Relaxed structures from a DFT study of a vacancy on an outer site of N in free-standing monolayer WSi2N4

They can include metastable forms and reference structures, such as a clean host or a free molecule. Learned potentials proposed many of the starting structures, and made any amorphous part.

A slab (N143Si72W36, net moment 1 μB), relaxed in HSE06:
251
Lattice="17.3367 0 0 -8.6683 15.014 0 0 0 23" pbc="T T F"
N 1.445 0.836 8.02
N 4.337 0.835 8.021
N 7.226 0.834 8.024
N 10.113 0.834 8.024
N 13 0.834 8.024
N 15.889 0.835 8.021
N -0.002 3.34 8.022
N 2.891 3.34 8.022
N 5.781 3.339 8.026
N 8.669 3.34 8.027
N 11.557 3.34 8.027
N 14.445 3.339 8.026
N -1.447 5.842 8.03
N 1.445 5.842 8.028
N 4.336 5.842 8.03
N 7.225 5.844 8.031
N 10.113 5.844 8.032
N 13.001 5.844 8.031
N -2.892 8.344 8.035
N -0.001 8.342 8.032
N 2.89 8.342 8.032
N 5.781 8.344 8.035
N 8.67 8.347 8.036
N 11.557 8.347 8.036
N -4.335 10.846 8.036
N -1.445 10.843 8.032
N 1.445 10.842 8.031
N 4.335 10.843 8.032
N 7.225 10.846 8.036
N 10.113 10.848 8.037
N -5.778 13.347 8.028
N -2.887 13.345 8.026
N 0.001 13.344 8.027
N 2.889 13.344 8.027
N 5.776 13.345 8.026
N 8.667 13.347 8.028
Si -0.002 1.67 8.511
Si 2.891 1.67 8.511
Si 5.782 1.67 8.516
Si 8.67 1.67 8.517
Si 11.557 1.67 8.517
Si 14.444 1.67 8.516
Si -1.446 4.173 8.519
Si 1.445 4.172 8.516
Si 4.336 4.173 8.519
Si 7.225 4.174 8.521
Si 10.113 4.175 8.521
Si 13.001 4.174 8.521
Si -2.891 6.676 8.526
Si -0.001 6.674 8.524
Si 2.89 6.674 8.524
Si 5.78 6.676 8.526
Si 8.669 6.678 8.527
Si 11.557 6.678 8.527
Si -4.335 9.179 8.53
Si -1.445 9.176 8.527
Si 1.445 9.175 8.525
Si 4.335 9.176 8.527
Si 7.225 9.179 8.53
Si 10.113 9.181 8.532
Si -5.779 11.682 8.53
Si -2.889 11.679 8.526
Si 0 11.677 8.523
Si 2.889 11.677 8.523
Si 5.778 11.679 8.526
Si 8.669 11.682 8.53
Si -7.224 14.182 8.516
Si -4.331 14.181 8.517
Si -1.443 14.18 8.519
Si 1.445 14.18 8.52
Si 4.332 14.18 8.519
Si 7.221 14.181 8.517
N -0.005 1.671 10.243
N 2.895 1.671 10.243
N 5.785 1.67 10.25
N 14.442 1.67 10.25
N 1.445 4.169 10.25
N -7.224 14.183 10.249
N 8.671 1.671 10.251
N 11.555 1.671 10.251
N -1.447 4.171 10.254
N 4.337 4.171 10.253
N 7.225 4.177 10.255
N 10.113 4.178 10.254
N 13.001 4.177 10.255
N -2.89 6.675 10.26
N 0 6.67 10.258
N 2.889 6.67 10.258
N 5.78 6.675 10.26
N 8.669 6.682 10.261
N 11.557 6.682 10.261
N -4.336 9.181 10.264
N -1.445 9.174 10.26
N 1.445 9.172 10.259
N 4.334 9.174 10.26
N 7.225 9.181 10.264
N 10.113 9.185 10.266
N -5.782 11.685 10.265
N -2.889 11.678 10.259
N 0.001 11.675 10.257
N 2.889 11.675 10.257
N 5.778 11.678 10.259
N 8.671 11.685 10.265
N -4.327 14.178 10.251
N -1.441 14.179 10.253
N 1.445 14.179 10.253
N 4.331 14.179 10.253
N 7.216 14.178 10.251
W 2.895 0.004 11.482
W 5.784 0.001 11.494
W 8.67 0.001 11.495
W 11.556 0.001 11.495
W 14.442 0.001 11.494
W 17.331 0.004 11.482
W 1.445 2.499 11.484
W 4.339 2.502 11.491
W 7.229 2.506 11.492
W 10.113 2.508 11.492
W 12.997 2.506 11.492
W 15.887 2.502 11.491
W -2.89 5.006 11.5
W 0 4.999 11.497
W 2.889 4.999 11.497
W 5.779 5.006 11.5
W 8.669 5.011 11.498
W 11.557 5.011 11.498
W -4.334 7.512 11.505
W -1.444 7.505 11.502
W 1.445 7.502 11.5
W 4.333 7.505 11.502
W 7.223 7.512 11.505
W 10.113 7.516 11.506
W -5.779 10.019 11.509
W -2.888 10.011 11.503
W 0.001 10.007 11.501
W 2.889 10.007 11.501
W 5.778 10.011 11.503
W 8.668 10.019 11.509
W -7.224 12.527 11.51
W -4.333 12.516 11.502
W -1.443 12.511 11.499
W 1.445 12.511 11.498
W 4.332 12.511 11.499
W 7.222 12.516 11.502
N 0.001 1.657 12.722
N 2.888 1.657 12.722
N 5.79 1.672 12.733
N 8.673 1.673 12.734
N 11.553 1.673 12.734
N 14.436 1.672 12.733
N -1.444 4.161 12.741
N 1.445 4.154 12.735
N 4.333 4.161 12.741
N 7.226 4.173 12.738
N 10.113 4.176 12.738
N 13 4.173 12.739
N -2.887 6.671 12.745
N 0.002 6.664 12.742
N 2.888 6.664 12.742
N 5.777 6.671 12.745
N 8.668 6.679 12.745
N 11.558 6.679 12.745
N -4.333 9.181 12.748
N -1.442 9.172 12.744
N 1.445 9.169 12.743
N 4.332 9.172 12.744
N 7.222 9.181 12.748
N -2.887 11.679 12.742
N 0.001 11.675 12.741
N 2.888 11.675 12.741
N 5.776 11.679 12.742
N -7.224 14.229 12.737
N -4.331 14.187 12.737
N -1.441 14.181 12.738
N 1.445 14.181 12.739
N 4.33 14.181 12.738
N 7.22 14.187 12.737
N 10.113 9.186 12.751
N -5.78 11.694 12.752
N 8.669 11.694 12.752
Si -0.062 1.571 14.447
Si 2.952 1.571 14.447
Si 5.825 1.67 14.466
Si 8.681 1.67 14.467
Si 11.545 1.67 14.467
Si 14.401 1.67 14.467
Si -1.442 4.139 14.476
Si 1.445 4.111 14.469
Si 4.332 4.139 14.476
Si 7.23 4.176 14.472
Si 10.113 4.178 14.472
Si 12.996 4.176 14.472
Si 0.004 6.646 14.476
Si 2.885 6.646 14.476
Si -2.886 6.666 14.479
Si 5.776 6.666 14.479
Si 8.669 6.682 14.479
Si 11.557 6.682 14.479
Si -4.336 9.186 14.483
Si -1.442 9.164 14.478
Si 1.445 9.159 14.476
Si 4.331 9.164 14.478
Si 7.225 9.185 14.483
Si 10.113 9.193 14.485
Si -5.791 11.717 14.489
Si -2.887 11.674 14.477
Si 0.002 11.668 14.475
Si 2.888 11.668 14.475
Si 5.777 11.674 14.477
Si 8.68 11.717 14.489
Si -4.325 14.179 14.477
Si -1.437 14.174 14.472
Si 1.445 14.174 14.473
Si 4.326 14.174 14.472
Si 7.214 14.179 14.477
Si -7.224 14.358 14.47
N 4.42 0.823 14.979
N 7.254 0.829 14.964
N 10.113 0.83 14.964
N 12.972 0.829 14.964
N 15.806 0.823 14.979
N 0.002 3.263 14.96
N 2.887 3.263 14.96
N 5.793 3.334 14.965
N 8.673 3.339 14.963
N 11.553 3.339 14.963
N 14.433 3.334 14.966
N -1.442 5.814 14.968
N 1.445 5.792 14.963
N 4.331 5.814 14.968
N 7.226 5.841 14.97
N 10.113 5.845 14.97
N 13 5.841 14.97
N -2.89 8.337 14.972
N 0.002 8.319 14.968
N 2.888 8.319 14.968
N 5.78 8.337 14.972
N 8.67 8.351 14.975
N 11.556 8.351 14.975
N -1.443 10.833 14.969
N 1.445 10.829 14.968
N 4.332 10.833 14.969
N -4.341 10.859 14.971
N 7.231 10.859 14.971
N 10.113 10.863 14.98
N -2.881 13.339 14.965
N 0.004 13.337 14.967
N 2.886 13.337 14.967
N 5.77 13.339 14.965
N -5.798 13.398 14.974
N 8.687 13.398 14.974

A slab (N143Si72W36, charge -1), relaxed in HSE06:
251
Lattice="17.3367 0 0 -8.6683 15.014 0 0 0 23" pbc="T T F"
N 1.444 0.837 8.011
N 4.336 0.835 8.011
N 7.225 0.834 8.009
N 10.112 0.833 8.008
N 13 0.833 8.01
N 15.889 0.835 8.011
N -0.002 3.341 8.009
N 2.89 3.341 8.009
N 5.78 3.34 8.012
N 8.669 3.34 8.01
N 11.556 3.34 8.01
N 14.444 3.34 8.012
N -1.448 5.843 8.018
N 1.444 5.842 8.018
N 4.336 5.844 8.018
N 7.225 5.846 8.018
N 10.112 5.847 8.017
N 13 5.846 8.017
N -2.894 8.347 8.025
N -0.002 8.343 8.022
N 2.89 8.343 8.022
N 5.782 8.347 8.026
N 8.67 8.351 8.027
N 11.555 8.351 8.027
N -1.447 10.844 8.024
N 1.444 10.842 8.021
N 4.335 10.844 8.024
N -4.338 10.85 8.032
N 7.227 10.85 8.032
N 10.112 10.853 8.035
N -5.779 13.35 8.024
N -2.889 13.346 8.018
N 0 13.344 8.016
N 2.888 13.344 8.016
N 5.777 13.346 8.018
N 8.667 13.35 8.024
Si -0.002 1.671 8.509
Si 2.89 1.671 8.51
Si 5.781 1.67 8.511
Si 8.669 1.67 8.508
Si 11.556 1.67 8.508
Si 14.444 1.67 8.512
Si -1.446 4.173 8.514
Si 1.444 4.171 8.515
Si 4.335 4.173 8.514
Si 7.224 4.176 8.513
Si 10.112 4.176 8.511
Si 13.001 4.175 8.513
Si -2.892 6.678 8.522
Si -0.001 6.674 8.521
Si 2.89 6.674 8.521
Si 5.78 6.678 8.522
Si 8.669 6.681 8.521
Si 11.556 6.681 8.521
Si -4.337 9.183 8.53
Si -1.447 9.177 8.525
Si 1.444 9.175 8.522
Si 4.335 9.177 8.525
Si 7.225 9.183 8.53
Si 10.112 9.186 8.533
Si -5.781 11.687 8.538
Si -2.891 11.681 8.527
Si -0.001 11.677 8.521
Si 2.889 11.677 8.521
Si 5.779 11.681 8.527
Si 8.669 11.687 8.539
Si -7.224 14.185 8.524
Si -4.333 14.183 8.521
Si -1.444 14.18 8.516
Si 1.444 14.179 8.514
Si 4.333 14.18 8.516
Si 7.221 14.183 8.521
N -0.006 1.674 10.235
N 2.894 1.674 10.236
N 5.787 1.669 10.24
N 8.671 1.67 10.237
N 11.553 1.67 10.237
N 14.438 1.669 10.24
N -1.448 4.172 10.244
N 1.444 4.167 10.244
N 4.336 4.173 10.244
N 7.226 4.18 10.242
N 10.112 4.182 10.241
N 12.999 4.18 10.242
N -4.326 14.178 10.249
N -1.442 14.178 10.246
N 1.444 14.177 10.244
N 4.33 14.178 10.246
N 7.214 14.178 10.249
N -2.891 6.677 10.252
N 0 6.668 10.251
N 2.889 6.669 10.251
N 5.779 6.677 10.252
N 8.668 6.686 10.251
N 11.556 6.686 10.251
N -4.338 9.185 10.26
N -1.445 9.174 10.255
N 1.444 9.17 10.253
N 4.334 9.174 10.255
N 7.226 9.185 10.261
N 10.112 9.192 10.263
N -5.785 11.693 10.269
N -2.89 11.679 10.257
N 0 11.674 10.251
N 2.888 11.674 10.251
N 5.779 11.679 10.257
N 8.673 11.693 10.269
N -7.224 14.188 10.251
W -0.007 0.011 11.481
W 2.895 0.011 11.481
W 5.784 0.002 11.49
W 8.67 0.002 11.485
W 11.555 0.002 11.485
W 14.44 0.002 11.49
W 1.444 2.497 11.483
W 4.341 2.503 11.481
W 7.231 2.508 11.479
W 10.112 2.509 11.478
W 12.994 2.508 11.479
W 15.884 2.503 11.481
W -2.891 5.006 11.49
W 0 4.996 11.492
W 2.888 4.996 11.492
W 5.779 5.006 11.49
W 8.669 5.014 11.486
W 11.556 5.014 11.486
W -4.334 7.514 11.498
W -1.444 7.503 11.496
W 1.444 7.499 11.495
W 4.332 7.503 11.496
W 7.222 7.514 11.498
W 10.112 7.52 11.498
W -5.78 10.025 11.509
W -2.889 10.011 11.499
W 0 10.005 11.495
W 2.888 10.005 11.495
W 5.777 10.011 11.5
W 8.668 10.025 11.509
W -7.224 12.54 11.522
W -4.334 12.52 11.505
W -1.443 12.511 11.494
W 1.444 12.51 11.492
W 4.331 12.512 11.495
W 7.222 12.52 11.505
N -0.02 1.666 12.711
N 2.908 1.666 12.712
N 5.799 1.676 12.721
N 8.676 1.675 12.72
N 11.549 1.675 12.72
N 14.425 1.675 12.722
N 1.444 4.149 12.731
N -1.447 4.16 12.732
N 4.335 4.16 12.732
N 7.229 4.175 12.726
N 10.112 4.178 12.724
N 12.996 4.175 12.725
N -2.888 6.67 12.737
N 0.001 6.66 12.736
N 2.887 6.66 12.736
N 5.776 6.67 12.737
N 8.668 6.68 12.736
N 11.557 6.68 12.736
N -4.333 9.18 12.743
N -1.442 9.169 12.738
N 1.444 9.166 12.737
N 4.33 9.169 12.738
N 7.221 9.18 12.744
N 10.112 9.187 12.747
N -2.885 11.677 12.739
N 0.002 11.673 12.735
N 2.886 11.674 12.736
N 5.773 11.677 12.74
N -4.328 14.191 12.739
N -1.438 14.182 12.732
N 1.444 14.181 12.73
N 4.327 14.182 12.732
N 7.217 14.191 12.739
N -7.224 14.254 12.745
N -5.78 11.698 12.756
N 8.668 11.698 12.757
Si -0.074 1.481 14.463
Si 2.962 1.481 14.463
Si 5.845 1.668 14.455
Si 8.687 1.67 14.452
Si 11.537 1.67 14.452
Si 14.38 1.668 14.456
Si -1.433 4.113 14.469
Si 1.444 4.066 14.47
Si 4.321 4.113 14.469
Si 7.23 4.176 14.459
Si 10.112 4.18 14.456
Si 12.995 4.176 14.459
Si 0.007 6.627 14.47
Si 2.881 6.627 14.47
Si -2.883 6.657 14.471
Si 5.771 6.657 14.471
Si 8.668 6.685 14.469
Si 11.557 6.685 14.469
Si 1.444 9.148 14.47
Si -4.337 9.188 14.478
Si -1.441 9.156 14.472
Si 4.329 9.156 14.472
Si 7.225 9.188 14.478
Si 10.112 9.202 14.482
Si -5.797 11.742 14.502
Si -2.89 11.673 14.475
Si 0.001 11.662 14.469
Si 2.887 11.662 14.469
Si 5.778 11.673 14.475
Si 8.685 11.742 14.502
Si -4.34 14.18 14.491
Si -1.439 14.171 14.467
Si 1.444 14.17 14.463
Si 4.327 14.171 14.467
Si 7.228 14.18 14.491
Si -7.226 14.533 14.503
N 4.482 0.819 14.987
N 7.274 0.827 14.955
N 10.112 0.828 14.955
N 12.95 0.827 14.955
N 15.742 0.818 14.988
N -0.005 3.228 14.953
N 2.893 3.229 14.952
N 5.802 3.333 14.956
N 8.675 3.34 14.951
N 11.549 3.34 14.951
N 14.423 3.333 14.956
N -1.442 5.799 14.962
N 1.444 5.769 14.958
N 4.33 5.799 14.962
N 7.228 5.841 14.963
N 10.112 5.846 14.961
N 12.997 5.841 14.963
N -2.89 8.331 14.967
N 0.002 8.307 14.964
N 2.886 8.306 14.964
N 5.778 8.331 14.967
N 8.67 8.351 14.971
N 11.555 8.35 14.971
N -1.442 10.826 14.966
N 1.444 10.821 14.965
N 4.33 10.826 14.966
N -4.342 10.856 14.97
N 7.23 10.856 14.971
N 10.112 10.863 14.983
N -2.876 13.333 14.963
N 0.005 13.331 14.962
N 2.883 13.331 14.962
N 5.763 13.333 14.964
N -5.803 13.401 14.991
N 8.691 13.401 14.992

A slab (N143Si72W36, charge +1), relaxed in rev-vdW-DF2:
251
Lattice="17.4433 0 0 -8.7216 15.1063 0 0 0 23" pbc="T T F"
N 1.454 0.839 8
N 4.363 0.839 8.004
N 7.269 0.84 8.014
N 10.175 0.84 8.016
N 13.081 0.84 8.014
N 15.987 0.839 8.004
N -0.001 3.359 8.004
N 2.908 3.359 8.004
N 5.816 3.358 8.013
N 8.722 3.358 8.017
N 11.629 3.358 8.017
N 14.535 3.358 8.013
N -1.455 5.875 8.014
N 1.454 5.878 8.008
N 4.362 5.875 8.014
N 7.269 5.875 8.017
N 10.175 5.875 8.018
N 13.082 5.875 8.017
N -2.908 8.392 8.016
N 0 8.393 8.013
N 2.908 8.393 8.013
N 5.815 8.392 8.016
N 8.722 8.392 8.017
N 11.628 8.392 8.017
N -4.361 10.909 8.014
N -1.453 10.909 8.013
N 1.454 10.91 8.013
N 4.36 10.909 8.013
N 7.268 10.909 8.014
N 10.175 10.909 8.013
N -5.813 13.426 8.004
N -2.905 13.426 8.008
N 0.001 13.428 8.013
N 2.907 13.428 8.013
N 5.812 13.426 8.008
N 8.72 13.426 8.004
Si -0.002 1.679 8.486
Si 2.909 1.679 8.486
Si 5.816 1.679 8.499
Si 8.722 1.679 8.506
Si 11.628 1.679 8.506
Si 14.534 1.679 8.499
Si -1.455 4.197 8.499
Si 1.454 4.199 8.491
Si 4.362 4.197 8.499
Si 7.269 4.197 8.507
Si 10.175 4.197 8.508
Si 13.081 4.197 8.507
Si -2.908 6.714 8.506
Si 0 6.716 8.501
Si 2.908 6.716 8.501
Si 5.816 6.714 8.506
Si 8.722 6.714 8.508
Si 11.628 6.714 8.508
Si -4.361 9.231 8.506
Si -1.454 9.232 8.504
Si 1.454 9.232 8.503
Si 4.361 9.232 8.504
Si 7.268 9.231 8.506
Si 10.175 9.23 8.506
Si -5.814 11.747 8.499
Si -2.906 11.748 8.501
Si 0.001 11.749 8.503
Si 2.907 11.749 8.503
Si 5.813 11.748 8.501
Si 8.721 11.747 8.499
Si -7.268 14.265 8.485
Si -4.358 14.266 8.49
Si -1.452 14.267 8.501
Si 1.454 14.267 8.504
Si 4.359 14.267 8.501
Si 7.265 14.266 8.49
N -0.004 1.681 10.234
N 2.911 1.681 10.234
N 5.814 1.681 10.249
N 14.537 1.681 10.249
N -1.455 4.195 10.249
N 1.454 4.199 10.239
N 4.362 4.195 10.249
N -0.001 6.714 10.249
N 2.908 6.714 10.249
N 1.454 9.231 10.25
N -5.817 11.749 10.248
N -2.908 11.749 10.248
N 0 11.749 10.25
N 2.908 11.749 10.25
N 5.815 11.749 10.249
N 8.724 11.749 10.248
N -7.268 14.263 10.234
N -4.358 14.266 10.239
N -1.453 14.268 10.249
N 4.361 14.268 10.249
N 7.265 14.266 10.239
N 8.721 1.68 10.253
N 11.629 1.68 10.253
N 7.267 4.196 10.255
N 10.175 4.197 10.255
N 13.083 4.196 10.255
N -2.908 6.713 10.253
N 5.815 6.713 10.253
N 8.722 6.714 10.255
N 11.628 6.714 10.255
N -4.362 9.231 10.253
N -1.454 9.231 10.251
N 4.362 9.231 10.251
N 7.27 9.231 10.253
N 10.175 9.233 10.254
N 1.454 14.268 10.251
W 5.815 0 11.498
W 8.722 0 11.503
W 11.629 0 11.503
W 14.536 0 11.498
W -1.454 2.518 11.499
W 1.454 2.521 11.478
W 4.361 2.518 11.499
W 7.268 2.517 11.506
W 10.175 2.518 11.507
W 13.082 2.517 11.507
W -2.907 5.036 11.507
W 0 5.035 11.498
W 2.908 5.035 11.498
W 5.814 5.036 11.507
W 8.721 5.035 11.508
W 11.629 5.035 11.508
W -4.361 7.553 11.507
W -1.454 7.553 11.503
W 1.454 7.553 11.501
W 4.361 7.553 11.503
W 7.268 7.553 11.507
W 10.175 7.553 11.508
W -5.814 10.071 11.506
W -2.907 10.071 11.503
W 0 10.071 11.502
W 2.907 10.071 11.502
W 5.814 10.071 11.503
W 8.721 10.071 11.506
W -7.268 12.588 11.499
W -4.361 12.588 11.498
W -1.454 12.589 11.501
W 1.454 12.589 11.502
W 4.361 12.589 11.501
W 7.268 12.588 11.498
W -5.812 15.105 11.478
W 8.719 15.105 11.477
N 0.029 1.662 12.738
N 2.879 1.662 12.738
N 1.453 4.189 12.745
N -7.268 14.3 12.738
N -4.367 14.271 12.745
N 7.274 14.271 12.745
N 5.808 1.677 12.757
N 8.72 1.677 12.759
N 11.63 1.677 12.759
N 14.543 1.677 12.757
N -1.449 4.191 12.757
N 4.356 4.191 12.757
N 7.266 4.195 12.76
N 10.175 4.196 12.761
N 13.085 4.195 12.76
N -2.906 6.713 12.759
N 0.001 6.711 12.754
N 2.907 6.711 12.754
N 5.813 6.713 12.759
N 8.721 6.714 12.761
N 11.629 6.714 12.761
N -4.361 9.233 12.758
N -1.454 9.232 12.756
N 1.454 9.231 12.755
N 4.361 9.232 12.756
N 7.268 9.234 12.759
N 10.175 9.235 12.76
N -0.001 11.75 12.754
N 2.908 11.75 12.754
N -5.816 11.756 12.757
N -2.909 11.751 12.754
N 5.817 11.751 12.754
N 8.724 11.756 12.757
N -1.456 14.268 12.754
N 1.454 14.267 12.756
N 4.364 14.268 12.754
Si -0.022 1.691 14.448
Si 2.928 1.69 14.449
Si -7.268 14.242 14.449
Si 5.82 1.684 14.5
Si 8.723 1.679 14.504
Si 11.628 1.679 14.504
Si 14.53 1.684 14.5
Si -1.461 4.199 14.5
Si 1.453 4.201 14.484
Si 4.368 4.198 14.5
Si 7.271 4.198 14.505
Si 10.175 4.197 14.506
Si 13.079 4.198 14.505
Si -2.908 6.715 14.504
Si 0 6.715 14.498
Si 2.907 6.715 14.498
Si 5.815 6.715 14.504
Si 8.722 6.714 14.506
Si 11.629 6.714 14.506
Si -4.361 9.231 14.504
Si -1.453 9.232 14.501
Si 1.454 9.232 14.499
Si 4.36 9.232 14.501
Si 7.268 9.231 14.504
Si 10.175 9.228 14.505
Si -5.816 11.742 14.5
Si -2.906 11.749 14.497
Si 0 11.749 14.499
Si 2.907 11.749 14.499
Si 5.813 11.749 14.497
Si 8.723 11.742 14.5
Si -4.356 14.265 14.484
Si -1.452 14.266 14.497
Si 1.454 14.267 14.501
Si 4.36 14.266 14.497
Si 7.264 14.264 14.483
N 4.343 0.837 14.992
N 7.263 0.839 14.996
N 10.175 0.838 14.996
N 13.087 0.839 14.996
N 16.007 0.837 14.992
N 0.011 3.343 14.992
N 2.896 3.343 14.992
N 5.812 3.356 15
N 8.721 3.356 14.998
N 11.63 3.356 14.998
N 14.538 3.356 15
N -1.451 5.871 14.996
N 1.453 5.868 14.989
N 4.358 5.871 14.996
N 7.267 5.875 14.998
N 10.175 5.875 14.999
N 13.084 5.874 14.998
N -2.906 8.393 14.996
N 0 8.391 14.992
N 2.907 8.391 14.992
N 5.814 8.393 14.996
N 8.721 8.394 14.998
N 11.629 8.393 14.998
N -4.363 10.914 14.995
N -1.455 10.911 14.992
N 1.454 10.91 14.992
N 4.362 10.911 14.992
N 7.27 10.915 14.995
N 10.175 10.913 14.999
N -5.821 13.444 14.991
N -2.913 13.431 14.989
N -0.002 13.428 14.992
N 2.909 13.428 14.992
N 5.82 13.431 14.989
N 8.729 13.444 14.991

A slab (N143Si72W36, net moment 1 μB), relaxed in rev-vdW-DF2:
251
Lattice="17.4433 0 0 -8.7216 15.1063 0 0 0 23" pbc="T T F"
N 1.455 0.84 7.996
N 4.364 0.84 7.996
N 7.271 0.839 8
N 10.178 0.839 8.002
N 13.084 0.839 8.003
N 15.989 0.839 7.999
N 0.001 3.358 8
N 2.91 3.36 7.996
N 5.818 3.359 7.998
N 8.726 3.359 8.001
N 11.633 3.358 8.005
N 14.538 3.357 8.007
N -1.454 5.874 8.01
N 1.454 5.876 8.003
N 4.363 5.877 8
N 7.272 5.878 8.001
N 10.179 5.877 8.005
N 13.084 5.875 8.01
N -2.908 8.392 8.012
N -0.002 8.391 8.008
N 2.906 8.393 8.004
N 5.816 8.395 8.002
N 8.724 8.396 8.006
N 11.63 8.394 8.01
N -4.362 10.911 8.011
N -1.455 10.909 8.008
N 1.452 10.909 8.005
N 4.359 10.91 8.003
N 7.268 10.912 8.004
N 10.176 10.912 8.008
N -5.813 13.428 8.001
N -2.906 13.427 8.003
N 0 13.427 8.003
N 2.906 13.426 8.002
N 5.812 13.426 7.999
N 8.721 13.428 8
Si 0.001 1.679 8.493
Si 2.91 1.68 8.49
Si 5.818 1.68 8.494
Si 8.725 1.679 8.497
Si 11.631 1.679 8.5
Si 14.537 1.678 8.501
Si -1.452 4.195 8.505
Si 1.455 4.197 8.496
Si 4.364 4.198 8.495
Si 7.272 4.199 8.496
Si 10.179 4.198 8.5
Si 13.085 4.197 8.505
Si -2.906 6.714 8.509
Si 0 6.713 8.505
Si 2.908 6.715 8.5
Si 5.817 6.716 8.498
Si 8.725 6.717 8.501
Si 11.632 6.716 8.506
Si -4.361 9.233 8.51
Si -1.454 9.231 8.507
Si 1.452 9.231 8.503
Si 4.36 9.232 8.5
Si 7.269 9.234 8.501
Si 10.177 9.234 8.506
Si -2.908 11.75 8.505
Si -0.001 11.749 8.503
Si 2.905 11.748 8.501
Si 5.813 11.749 8.5
Si -5.815 11.752 8.506
Si 8.722 11.751 8.502
Si -7.268 14.268 8.493
Si -4.359 14.268 8.496
Si -1.453 14.267 8.499
Si 1.453 14.267 8.5
Si 4.36 14.266 8.499
Si 7.266 14.266 8.495
N 0 1.678 10.236
N 2.914 1.682 10.233
N 5.819 1.682 10.238
N 8.726 1.68 10.24
N 11.631 1.679 10.243
N 14.537 1.678 10.245
N -1.451 4.19 10.25
N 1.456 4.195 10.24
N 4.366 4.199 10.238
N 7.275 4.201 10.239
N 10.182 4.2 10.244
N 13.089 4.197 10.249
N 0 6.71 10.249
N 2.908 6.712 10.243
N 5.818 6.717 10.241
N 8.728 6.719 10.244
N 1.451 9.229 10.246
N 4.359 9.23 10.244
N 7.27 9.234 10.244
N -0.003 11.748 10.246
N 2.903 11.747 10.244
N 5.811 11.747 10.243
N -2.91 11.752 10.249
N 8.722 11.752 10.246
N -7.268 14.267 10.236
N -4.36 14.269 10.24
N -1.454 14.268 10.243
N 1.451 14.266 10.243
N 4.357 14.265 10.243
N 7.259 14.262 10.238
N -2.905 6.712 10.253
N 11.635 6.718 10.25
N -4.361 9.235 10.254
N -1.455 9.231 10.25
N 10.179 9.237 10.25
N -5.818 11.756 10.251
W 2.909 0.006 11.485
W 5.815 0.004 11.494
W 8.721 0.002 11.495
W 11.626 0 11.496
W -1.449 2.511 11.501
W 1.459 2.516 11.486
W 4.368 2.522 11.49
W 7.274 2.522 11.491
W 10.178 2.52 11.494
W 13.084 2.517 11.499
W -2.9 5.032 11.507
W 0.004 5.029 11.501
W 2.911 5.033 11.494
W 5.821 5.039 11.491
W 8.728 5.04 11.495
W 11.635 5.038 11.501
W 1.454 7.549 11.499
W -4.357 7.556 11.507
W -1.451 7.551 11.503
W 4.362 7.551 11.496
W 7.272 7.555 11.495
W 10.18 7.558 11.501
W -5.814 10.079 11.508
W -2.908 10.074 11.504
W -0.002 10.07 11.5
W 2.905 10.068 11.498
W 5.813 10.069 11.496
W 8.722 10.074 11.5
W -7.272 12.597 11.502
W -4.364 12.596 11.501
W -1.456 12.591 11.499
W 1.45 12.588 11.497
W 4.356 12.586 11.496
W 7.264 12.587 11.496
W 5.81 15.104 11.496
W 8.716 15.103 11.478
N 0.021 1.654 12.74
N 2.91 1.679 12.738
N 5.823 1.686 12.743
N 8.725 1.682 12.746
N 11.627 1.679 12.748
N 1.46 4.184 12.747
N 4.371 4.199 12.744
N 7.276 4.201 12.744
N 10.18 4.199 12.749
N 2.909 6.708 12.75
N 5.819 6.715 12.746
N 8.726 6.717 12.75
N 4.359 9.227 12.75
N 7.267 9.23 12.749
N 2.902 11.746 12.75
N 5.809 11.745 12.749
N -7.278 14.301 12.741
N -4.367 14.279 12.747
N -1.457 14.271 12.749
N 1.449 14.267 12.749
N 4.354 14.265 12.748
N 7.262 14.264 12.747
N 14.534 1.674 12.751
N -1.442 4.18 12.76
N 13.087 4.194 12.755
N -2.901 6.711 12.759
N 0.003 6.707 12.753
N 11.633 6.717 12.756
N -4.36 9.239 12.76
N -1.454 9.231 12.755
N 1.452 9.228 12.751
N 10.176 9.238 12.756
N -0.004 11.749 12.751
N -5.822 11.768 12.761
N -2.911 11.755 12.753
N 8.717 11.751 12.753
Si 0.022 1.52 14.477
Si 2.951 1.694 14.485
Si 5.843 1.692 14.487
Si 8.73 1.682 14.489
Si 11.623 1.677 14.492
Si 14.517 1.67 14.496
Si -1.427 4.142 14.506
Si 1.462 4.156 14.493
Si 4.385 4.209 14.488
Si 7.283 4.205 14.488
Si 10.183 4.2 14.493
Si 13.09 4.193 14.499
Si -2.898 6.701 14.504
Si 0.002 6.694 14.497
Si 2.904 6.699 14.494
Si 5.82 6.718 14.49
Si 8.729 6.72 14.493
Si 11.635 6.718 14.5
Si -4.367 9.246 14.505
Si -1.459 9.228 14.499
Si 1.446 9.222 14.495
Si 4.352 9.222 14.494
Si 7.264 9.228 14.493
Si 10.176 9.241 14.5
Si -0.012 11.746 14.495
Si 2.894 11.741 14.494
Si 5.799 11.737 14.493
Si 8.707 11.742 14.498
Si -5.847 11.801 14.507
Si -2.922 11.76 14.497
Si 7.237 14.249 14.496
Si -4.387 14.292 14.494
Si -1.466 14.27 14.494
Si 1.442 14.264 14.493
Si 4.342 14.259 14.492
Si -7.386 14.379 14.479
N 7.283 0.843 14.988
N 10.173 0.837 14.99
N 13.064 0.831 14.99
N 15.94 0.814 15.004
N 4.407 0.856 14.995
N 0.037 3.253 14.986
N 14.538 3.344 14.998
N 2.942 3.377 14.993
N 5.835 3.368 14.986
N 8.731 3.36 14.987
N 11.633 3.356 14.991
N -1.442 5.839 14.995
N 1.453 5.846 14.988
N 4.371 5.882 14.989
N 7.276 5.881 14.988
N 10.181 5.878 14.992
N 13.086 5.871 14.998
N -2.912 8.39 14.997
N -0.006 8.378 14.992
N 2.899 8.38 14.99
N 5.812 8.391 14.99
N 8.722 8.397 14.992
N 11.628 8.398 14.999
N -4.385 10.938 14.995
N -1.468 10.91 14.992
N 1.441 10.902 14.991
N 4.346 10.899 14.99
N 7.253 10.901 14.99
N 10.165 10.921 14.999
N -2.929 13.439 14.988
N -0.013 13.426 14.99
N 2.891 13.42 14.99
N 5.786 13.411 14.989
N 8.68 13.406 15.004
N -5.883 13.512 14.987
